Relaxed surfaces of La2F2P (P-3m1)

Miller indices refer to the conventional cell with roughly a = 4.1 Å, c = 6.9 Å. A slab's termination, or an adsorbate's site, needn't be the most stable one. Unless it was free, the lattice is the bulk crystal's, which may come from another functional.

A (0001) slab (4 F, 4 La and 2 P atoms), relaxed in PBEsol:
10
Lattice="4.0791 0 0 -2.0395 3.5326 0 0 0 28.1843" pbc="T T F"
F 0 2.355 7.874
La 2.04 1.178 8.912
P 0 0 10.59
La 0 2.355 12.287
F 2.04 1.178 13.361
F 0 2.355 14.823
La 2.04 1.178 15.898
P 0 0 17.595
La 0 2.355 19.272
F 2.04 1.178 20.311

A (0001) slab with La2P beyond the crystal's formula (6 F, 8 La and 4 P atoms), relaxed in PBEsol:
18
Lattice="4.0791 0 0 0 7.0652 0 0 0 28.1843" pbc="T T F"
F 2.04 5.897 7.846
La 2.04 1.064 8.938
La 0 4.811 8.869
P 2.04 3.535 10.55
P 0 7.052 10.647
La 0 2.361 12.26
La 2.04 5.87 12.306
F 2.04 1.205 13.355
F 0 4.692 13.377
F 0 2.374 14.808
F 2.04 5.86 14.83
La 2.04 1.196 15.878
La 0 4.704 15.924
P 0 0.013 17.537
P 2.04 3.53 17.634
La 2.04 6.001 19.247
La 0 2.254 19.315
F 2.04 1.168 20.338
